Relaxed structures: P3121 GeO2(10-10) on Pbam Ca2SnO4(010)

2 cells of GeO2(10-10) on 3 of Ca2SnO4(010), with [0001] along [100]; the film is strained by +1.7% and −0.5% in the plane and −0.3% along its normal. The learned potential PET-MAD placed the film on the substrate, for up to three pairs of terminations. DFT then relaxed up to 6 Å on each side of the interface, with the rest of the substrate held and the rest of the film rigid, and the same atoms of each slab alone.

The interface (24 Ca, 30 Ge, 108 O and 12 Sn atoms), relaxed in r2SCAN+rVV10:
174
Lattice="0 5.7479 0 -9.8038 0 0 0 0 53.76" pbc="T T F"
O -6.536 1.084 7.357
O -3.268 1.084 7.357
O 0 1.084 7.357
Sn -8.171 5.712 7.969
Sn -4.903 5.712 7.969
Sn -1.635 5.712 7.969
O -6.536 4.421 8.336
O -3.268 4.421 8.336
O 0 4.421 8.336
Ca -6.536 2.467 9.539
Ca -3.268 2.467 9.539
Ca 0 2.467 9.539
O -8.171 0.795 9.793
O -4.904 0.795 9.793
O -1.635 0.795 9.793
O -8.172 3.655 10.805
O -4.904 3.655 10.805
O -1.636 3.655 10.805
Ca -6.537 5.342 10.991
Ca -3.269 5.342 10.991
Ca -0.001 5.342 10.991
O -6.536 1.569 12.237
O -3.268 1.569 12.237
O 0 1.569 12.237
Sn -8.17 2.874 12.679
Sn -4.902 2.874 12.679
Sn -1.634 2.874 12.679
O -6.536 4.179 13.154
O -3.268 4.179 13.154
O 0 4.179 13.154
Ca -6.536 0.403 14.438
Ca -3.268 0.403 14.438
Ca 0 0.403 14.438
O -8.17 2.088 14.549
O -4.902 2.088 14.549
O -1.634 2.088 14.549
O -8.17 4.962 15.648
O -4.902 4.962 15.648
O -1.634 4.962 15.648
Ca -6.536 3.277 15.76
Ca -3.268 3.277 15.76
Ca 0 3.277 15.76
O -6.536 1.305 17.044
O -3.268 1.305 17.044
O 0 1.305 17.044
Sn -8.17 0 17.519
Sn -4.902 0 17.519
Sn -1.634 0 17.519
O -6.536 4.443 17.994
O -3.268 4.443 17.994
O 0 4.443 17.994
Ca -6.536 2.471 19.278
Ca -3.268 2.471 19.278
Ca 0 2.471 19.278
O -8.17 0.786 19.389
O -4.902 0.786 19.389
O -1.634 0.786 19.389
O -8.114 3.664 20.489
O -4.944 3.668 20.506
O -1.65 3.664 20.45
Ca -9.791 5.334 20.546
Ca -3.284 5.343 20.576
Ca -6.535 5.372 20.672
O -9.778 1.571 21.801
O -3.3 1.57 21.844
O -6.535 1.597 21.972
Sn -1.627 2.873 22.298
Sn -8.177 2.869 22.351
Sn -4.905 2.867 22.366
O -9.765 4.167 22.699
O -3.319 4.161 22.79
O -6.534 4.243 23.003
Ca -0.035 0.298 23.983
Ca -3.202 0.346 24.066
O -1.617 1.992 24.075
O -8.233 2.138 24.248
O -4.87 2.138 24.285
Ca -6.565 0.676 24.493
O -1.592 4.85 24.921
Ca -3.118 3.303 25.319
Ca -6.52 3.599 25.331
Ca -0.165 3.199 25.455
O -8.465 4.993 25.685
O -4.683 5.041 25.874
O -6.722 1.902 26.572
O -1.784 2.304 26.749
Ge -8.628 5.171 27.434
Ge -4.092 5.17 27.546
O -2.359 5.368 27.541
O -6.933 5.295 27.836
Ge -1.558 1.126 27.942
O -9.623 0.722 28.049
Ge -6.366 1.214 28.082
O -9.123 3.603 28.129
O -4.316 3.556 28.251
O -4.685 0.828 28.414
O -2.154 1.774 29.479
O -7.097 1.926 29.491
Ge -3.36 3.035 29.663
Ge -8.359 3.123 29.667
O -2.604 4.554 30.111
O -7.679 4.637 30.191
O -9.459 2.557 30.896
O -4.481 2.584 30.934
O -5.238 5.598 31.387
O -0.329 5.592 31.411
Ge -1.972 5.078 31.635
Ge -6.876 5.082 31.652
Ge -9.319 1.248 32.062
Ge -4.417 1.248 32.062
O -7.683 0.71 32.327
O -2.781 0.71 32.327
O -7 3.651 32.634
O -2.098 3.651 32.634
O -5.037 1.74 33.618
O -0.135 1.74 33.618
Ge -5.996 3.161 33.972
Ge -1.094 3.161 33.972
O -5.03 4.578 34.322
O -0.128 4.578 34.322
O -7.001 2.675 35.309
O -2.099 2.675 35.309
O -7.683 5.616 35.614
O -2.781 5.616 35.614
Ge -9.319 5.077 35.88
Ge -4.417 5.077 35.88
Ge -6.868 1.248 36.318
Ge -1.966 1.248 36.318
O -5.232 0.71 36.583
O -0.33 0.71 36.583
O -9.451 3.651 36.89
O -4.549 3.651 36.89
O -7.488 1.74 37.874
O -2.586 1.74 37.874
Ge -8.447 3.161 38.228
Ge -3.545 3.161 38.228
O -7.48 4.578 38.578
O -2.579 4.578 38.578
O -9.452 2.675 39.565
O -4.55 2.675 39.565
O -5.232 5.616 39.87
O -0.33 5.616 39.87
Ge -6.867 5.077 40.136
Ge -1.966 5.077 40.136
Ge -9.319 1.248 40.574
Ge -4.417 1.248 40.574
O -7.683 0.71 40.839
O -2.781 0.71 40.839
O -7 3.651 41.146
O -2.098 3.651 41.146
O -5.023 1.77 42.126
O -0.121 1.77 42.126
Ge -5.923 3.224 42.458
Ge -1.021 3.224 42.458
O -9.789 4.646 42.608
O -4.888 4.646 42.608
O -6.752 2.858 43.93
O -1.85 2.858 43.93
O -7.517 0.022 43.979
O -2.615 0.022 43.979
Ge -9.131 5.132 44.136
Ge -4.229 5.132 44.136
O -5.03 0.64 45.043
O -0.128 0.64 45.043
O -9.083 3.678 45.148
O -4.181 3.678 45.148
Ge -6.682 0.373 45.502
Ge -1.78 0.373 45.502
Ge -7.425 3.236 45.499
Ge -2.523 3.236 45.499
O -7.267 1.75 46.399
O -2.365 1.75 46.399
O -6.774 4.603 46.394
O -1.872 4.603 46.394

The strained slab of P3121 GeO2(10-10) alone (30 Ge and 60 O atoms), relaxed in r2SCAN+rVV10:
90
Lattice="0 5.7479 0 -9.8038 0 0 0 0 33.6" pbc="T T F"
O -5.791 2.214 6.774
O -0.832 2.187 6.77
O -7.13 5.449 7.872
O -2.23 5.453 7.868
Ge -6.324 1.268 7.977
Ge -1.408 1.264 7.972
O -9.281 3.704 8.769
O -4.381 3.709 8.767
O -9.519 0.796 9.103
O -4.616 0.804 9.092
Ge -8.35 5.147 9.056
Ge -3.449 5.152 9.053
O -7.077 1.863 9.55
O -2.172 1.873 9.534
Ge -8.742 2.347 9.716
Ge -3.838 2.352 9.711
O -7.592 4.66 10.564
O -2.69 4.667 10.562
O -9.366 2.537 11.339
O -4.457 2.537 11.337
O -5.243 5.582 11.895
O -0.341 5.581 11.897
Ge -6.903 5.095 12.093
Ge -2.001 5.095 12.093
Ge -9.345 1.262 12.524
Ge -4.443 1.262 12.524
O -7.708 0.725 12.789
O -2.806 0.725 12.789
O -7.025 3.666 13.096
O -2.123 3.666 13.096
O -5.062 1.754 14.08
O -0.161 1.754 14.08
Ge -6.021 3.176 14.433
Ge -1.119 3.176 14.433
O -5.055 4.593 14.784
O -0.153 4.593 14.784
O -7.027 2.689 15.771
O -2.125 2.689 15.771
O -7.708 5.63 16.075
O -2.807 5.63 16.075
Ge -9.344 5.092 16.341
Ge -4.442 5.092 16.341
Ge -6.893 1.262 16.779
Ge -1.992 1.262 16.779
O -5.257 0.725 17.044
O -0.355 0.725 17.044
O -9.476 3.666 17.352
O -4.574 3.666 17.352
O -7.513 1.754 18.336
O -2.611 1.754 18.336
Ge -8.472 3.176 18.689
Ge -3.57 3.176 18.689
O -7.506 4.593 19.04
O -2.604 4.593 19.04
O -9.478 2.689 20.027
O -4.576 2.689 20.027
O -5.257 5.63 20.331
O -0.356 5.63 20.331
Ge -6.893 5.092 20.597
Ge -1.991 5.092 20.597
Ge -9.345 1.262 21.035
Ge -4.443 1.262 21.035
O -7.708 0.725 21.3
O -2.806 0.725 21.3
O -7.025 3.666 21.608
O -2.123 3.666 21.608
O -5.048 1.785 22.588
O -0.146 1.785 22.588
Ge -5.948 3.239 22.919
Ge -1.046 3.239 22.919
O -4.913 4.66 23.07
O -0.011 4.66 23.07
O -7.543 0.037 24.44
O -2.641 0.037 24.44
O -6.777 2.872 24.391
O -1.875 2.872 24.391
Ge -9.157 5.146 24.597
Ge -4.255 5.146 24.597
O -5.056 0.654 25.505
O -0.154 0.654 25.505
O -9.108 3.692 25.61
O -4.207 3.692 25.61
Ge -6.707 0.387 25.963
Ge -1.806 0.387 25.963
Ge -7.45 3.251 25.961
Ge -2.548 3.251 25.961
O -7.293 1.764 26.86
O -2.391 1.764 26.86
O -6.799 4.617 26.855
O -1.897 4.617 26.855

The interface (24 Ca, 30 Ge, 108 O and 12 Sn atoms), relaxed in r2SCAN+rVV10:
174
Lattice="0 5.7479 0 -9.8038 0 0 0 0 53.76" pbc="T T F"
O -8.172 3.879 7.379
O -4.905 3.879 7.379
O -1.637 3.879 7.379
Ca -6.538 5.237 7.616
Ca -3.27 5.237 7.616
Ca -0.002 5.237 7.616
O -6.536 1.515 8.685
O -3.268 1.515 8.685
O 0 1.515 8.685
Sn -8.17 2.851 9.115
Sn -4.902 2.851 9.115
Sn -1.634 2.851 9.115
O -6.537 4.139 9.695
O -3.268 4.139 9.695
O -0.001 4.139 9.695
Ca -9.803 0.41 10.936
Ca -6.535 0.41 10.936
Ca -3.267 0.41 10.936
O -8.17 2.075 10.997
O -4.902 2.075 10.997
O -1.634 2.075 10.997
O -8.171 4.96 12.114
O -4.903 4.96 12.114
O -1.635 4.96 12.114
Ca -6.536 3.277 12.21
Ca -3.268 3.277 12.21
Ca 0 3.277 12.21
O -6.536 1.305 13.493
O -3.268 1.305 13.493
O 0 1.305 13.493
Sn -8.17 0 13.969
Sn -4.902 0 13.969
Sn -1.634 0 13.969
O -6.536 4.443 14.444
O -3.268 4.443 14.444
O 0 4.443 14.444
Ca -6.536 2.471 15.727
Ca -3.268 2.471 15.727
Ca 0 2.471 15.727
O -8.17 0.786 15.839
O -4.902 0.786 15.839
O -1.634 0.786 15.839
O -8.17 3.66 16.938
O -4.902 3.66 16.938
O -1.634 3.66 16.938
Ca -6.536 5.345 17.05
Ca -3.268 5.345 17.05
Ca 0 5.345 17.05
O -6.536 1.569 18.334
O -3.268 1.569 18.334
O 0 1.569 18.334
Sn -8.17 2.874 18.809
Sn -4.902 2.874 18.809
Sn -1.634 2.874 18.809
O -6.536 4.179 19.284
O -3.268 4.179 19.284
O 0 4.179 19.284
Ca -6.546 0.386 20.519
Ca -9.792 0.41 20.598
Ca -3.273 0.424 20.568
O -8.146 2.088 20.665
O -4.915 2.088 20.671
O -1.646 2.107 20.687
O -4.934 4.978 21.749
Ca -3.278 3.325 21.841
O -8.122 4.921 21.778
O -1.657 5.001 21.82
Ca -9.8 3.274 21.914
Ca -6.534 3.273 21.853
O -9.684 1.21 22.915
O -3.43 1.352 23.157
O -6.56 1.291 23.307
Sn -8.209 5.737 23.644
Sn -4.907 5.726 23.634
Sn -1.584 0.115 23.66
O -9.78 4.472 24.116
O -6.511 4.463 24.107
O -3.298 4.523 24.073
O -1.433 1.296 25.201
Ca -3.204 2.519 25.215
Ca -6.621 2.447 25.286
O -8.496 1.049 25.588
O -4.918 0.988 25.74
Ca -0.058 3.065 25.896
O -2.068 3.535 26.691
O -7.643 3.624 26.736
Ge -8.894 0.624 27.265
Ge -4.495 0.568 27.41
O -2.759 0.449 27.488
O -7.249 0.391 27.813
O -0.153 5.062 27.769
O -5.078 4.725 27.906
Ge -1.924 4.722 27.878
Ge -6.83 4.441 27.994
O -9.47 2.063 28.17
O -4.747 2.067 28.327
O -2.531 3.994 29.381
O -7.365 3.774 29.52
Ge -3.649 2.643 29.612
Ge -8.619 2.551 29.662
O -2.8 1.179 30.07
O -7.918 1.051 30.176
O -9.726 3.145 30.878
O -4.723 3.118 30.917
O -5.465 0.101 31.341
O -0.564 0.106 31.375
Ge -7.101 0.621 31.628
Ge -2.203 0.632 31.605
Ge -9.548 4.457 32.037
Ge -4.646 4.457 32.037
O -7.912 4.995 32.302
O -3.01 4.995 32.302
O -7.229 2.054 32.609
O -2.327 2.054 32.609
O -5.266 3.966 33.593
O -0.364 3.966 33.593
Ge -6.225 2.544 33.947
Ge -1.323 2.544 33.947
O -5.259 1.127 34.297
O -0.357 1.127 34.297
O -7.231 3.03 35.284
O -2.329 3.03 35.284
O -7.912 0.089 35.589
O -3.01 0.089 35.589
Ge -9.548 0.628 35.855
Ge -4.646 0.628 35.855
Ge -7.097 4.457 36.293
Ge -2.196 4.457 36.293
O -5.461 4.995 36.558
O -0.559 4.995 36.558
O -9.68 2.054 36.865
O -4.778 2.054 36.865
O -7.717 3.966 37.849
O -2.815 3.966 37.849
Ge -8.676 2.544 38.202
Ge -3.774 2.544 38.202
O -7.71 1.127 38.553
O -2.808 1.127 38.553
O -9.682 3.03 39.54
O -4.78 3.03 39.54
O -5.461 0.089 39.844
O -0.559 0.089 39.844
Ge -7.097 0.628 40.111
Ge -2.195 0.628 40.111
Ge -9.548 4.457 40.549
Ge -4.646 4.457 40.549
O -7.912 4.995 40.814
O -3.01 4.995 40.814
O -7.229 2.054 41.121
O -2.327 2.054 41.121
O -5.252 3.935 42.101
O -0.35 3.935 42.101
Ge -6.152 2.481 42.432
Ge -1.25 2.481 42.432
O -5.117 1.06 42.583
O -0.215 1.06 42.583
O -6.981 2.847 43.904
O -2.079 2.847 43.904
O -7.746 5.683 43.954
O -2.844 5.683 43.954
Ge -9.361 0.573 44.11
Ge -4.459 0.573 44.11
O -5.259 5.066 45.018
O -0.357 5.066 45.018
O -9.312 2.028 45.123
O -4.41 2.028 45.123
Ge -7.654 2.469 45.474
Ge -2.752 2.469 45.474
Ge -6.911 5.332 45.476
Ge -2.009 5.332 45.476
O -7.003 1.103 46.369
O -2.101 1.103 46.369
O -7.497 3.956 46.373
O -2.595 3.956 46.373

The interface (24 Ca, 30 Ge, 108 O and 12 Sn atoms), relaxed in r2SCAN+rVV10:
174
Lattice="0 5.7479 0 -9.8038 0 0 0 0 51.84" pbc="T T F"
O -8.17 0.706 6.53
O -4.902 0.706 6.53
O -1.634 0.706 6.53
Ca -6.535 2.175 6.532
Ca -3.267 2.175 6.532
Ca 0.001 2.175 6.532
O -8.17 3.589 7.509
O -4.902 3.589 7.509
O -1.634 3.589 7.509
Ca -6.535 5.294 7.658
Ca -3.267 5.294 7.658
Ca 0 5.294 7.658
O -6.537 1.556 8.978
O -3.269 1.556 8.978
O -0.001 1.556 8.978
Sn -8.17 2.86 9.414
Sn -4.902 2.86 9.414
Sn -1.634 2.86 9.414
O -6.536 4.165 9.888
O -3.268 4.165 9.888
O 0 4.165 9.888
Ca -6.536 0.403 11.171
Ca -3.268 0.403 11.171
Ca 0 0.403 11.171
O -8.17 2.088 11.283
O -4.902 2.088 11.283
O -1.634 2.088 11.283
O -8.17 4.962 12.382
O -4.902 4.962 12.382
O -1.634 4.962 12.382
Ca -6.536 3.277 12.494
Ca -3.268 3.277 12.494
Ca 0 3.277 12.494
O -6.536 1.305 13.777
O -3.268 1.305 13.777
O 0 1.305 13.777
Sn -8.17 0 14.252
Sn -4.902 0 14.252
Sn -1.634 0 14.252
O -6.536 4.443 14.728
O -3.268 4.443 14.728
O 0 4.443 14.728
Ca -6.536 2.471 16.011
Ca -3.268 2.471 16.011
Ca 0 2.471 16.011
O -8.17 0.786 16.123
O -4.902 0.786 16.123
O -1.634 0.786 16.123
O -8.17 3.66 17.222
O -4.902 3.66 17.222
O -1.634 3.66 17.222
Ca -6.536 5.345 17.334
Ca -3.268 5.345 17.334
Ca 0 5.345 17.334
O -6.536 1.569 18.617
O -3.268 1.569 18.617
O 0 1.569 18.617
Sn -8.17 2.874 19.093
Sn -4.902 2.874 19.093
Sn -1.634 2.874 19.093
O -3.24 4.179 19.539
O -6.548 4.171 19.559
O -0.019 4.189 19.558
Ca -6.555 0.439 20.79
Ca -3.234 0.388 20.789
Ca -0.013 0.385 20.863
O -4.871 2.082 20.94
O -8.206 2.095 20.956
O -1.63 2.088 20.987
O -4.84 4.966 21.861
Ca -6.539 3.353 22.122
O -8.253 4.969 22.053
Ca -3.306 3.23 22.239
Ca -9.782 3.226 22.283
O -1.647 4.853 22.277
O -6.498 1.351 23.146
O -9.797 1.215 23.428
O -3.277 1.208 23.396
Sn -4.981 0.114 23.651
Sn -8.056 0.123 23.877
Sn -1.606 0.113 23.989
O -6.468 4.605 24.125
O -3.744 4.453 24.477
O -9.664 4.487 24.657
O -7.715 0.883 25.66
O -1.866 0.342 25.897
Ge -4.077 3.749 26.087
O -5.17 2.356 26.191
O -2.46 3.129 26.188
Ge -9.288 3.976 26.345
O -7.575 3.651 26.356
Ge -6.894 2.07 26.591
Ge -1.672 1.749 26.894
O -0.077 2.447 26.989
O -4.431 5.041 27.239
O -9.485 5.301 27.465
O -7.102 1.362 28.203
O -2.433 1.268 28.378
Ge -8.2 0.028 28.574
Ge -3.457 5.6 28.611
O -2.464 4.216 28.986
O -7.293 4.334 28.982
O -4.449 0.439 29.927
O -9.228 0.492 29.911
O -5.054 3.244 30.251
O -0.147 3.255 30.265
Ge -6.693 3.79 30.52
Ge -1.782 3.781 30.53
Ge -9.138 1.866 30.956
Ge -4.236 1.866 30.956
O -7.502 2.403 31.221
O -2.6 2.403 31.221
O -6.819 5.211 31.528
O -1.917 5.211 31.528
O -9.758 1.374 32.513
O -4.856 1.374 32.513
Ge -5.815 5.7 32.866
Ge -0.913 5.7 32.866
O -9.751 4.284 33.217
O -4.849 4.284 33.217
O -6.82 0.439 34.204
O -1.919 0.439 34.204
O -7.502 3.246 34.508
O -2.6 3.246 34.508
Ge -9.137 3.785 34.774
Ge -4.236 3.785 34.774
Ge -6.687 1.866 35.212
Ge -1.785 1.866 35.212
O -5.051 2.403 35.477
O -0.149 2.403 35.477
O -9.27 5.211 35.784
O -4.368 5.211 35.784
O -7.307 1.374 36.769
O -2.405 1.374 36.769
Ge -8.266 5.7 37.122
Ge -3.364 5.7 37.122
O -7.3 4.284 37.473
O -2.398 4.284 37.473
O -9.271 0.439 38.459
O -4.37 0.439 38.459
O -5.051 3.246 38.764
O -0.149 3.246 38.764
Ge -6.687 3.785 39.03
Ge -1.785 3.785 39.03
Ge -9.138 1.866 39.468
Ge -4.236 1.866 39.468
O -7.502 2.403 39.733
O -2.6 2.403 39.733
O -6.819 5.211 40.04
O -1.917 5.211 40.04
O -9.744 1.344 41.021
O -4.842 1.344 41.021
Ge -5.742 5.637 41.352
Ge -0.84 5.637 41.352
O -9.608 4.216 41.502
O -4.707 4.216 41.502
O -6.571 0.256 42.824
O -1.669 0.256 42.824
O -7.336 3.092 42.873
O -2.434 3.092 42.873
Ge -8.95 3.73 43.03
Ge -4.049 3.73 43.03
O -9.751 2.474 43.937
O -4.849 2.474 43.937
O -8.902 5.184 44.042
O -4 5.184 44.042
Ge -6.501 2.741 44.396
Ge -1.599 2.741 44.396
Ge -7.244 5.626 44.394
Ge -2.342 5.626 44.394
O -7.086 1.364 45.293
O -2.184 1.364 45.293
O -6.593 4.259 45.288
O -1.691 4.259 45.288
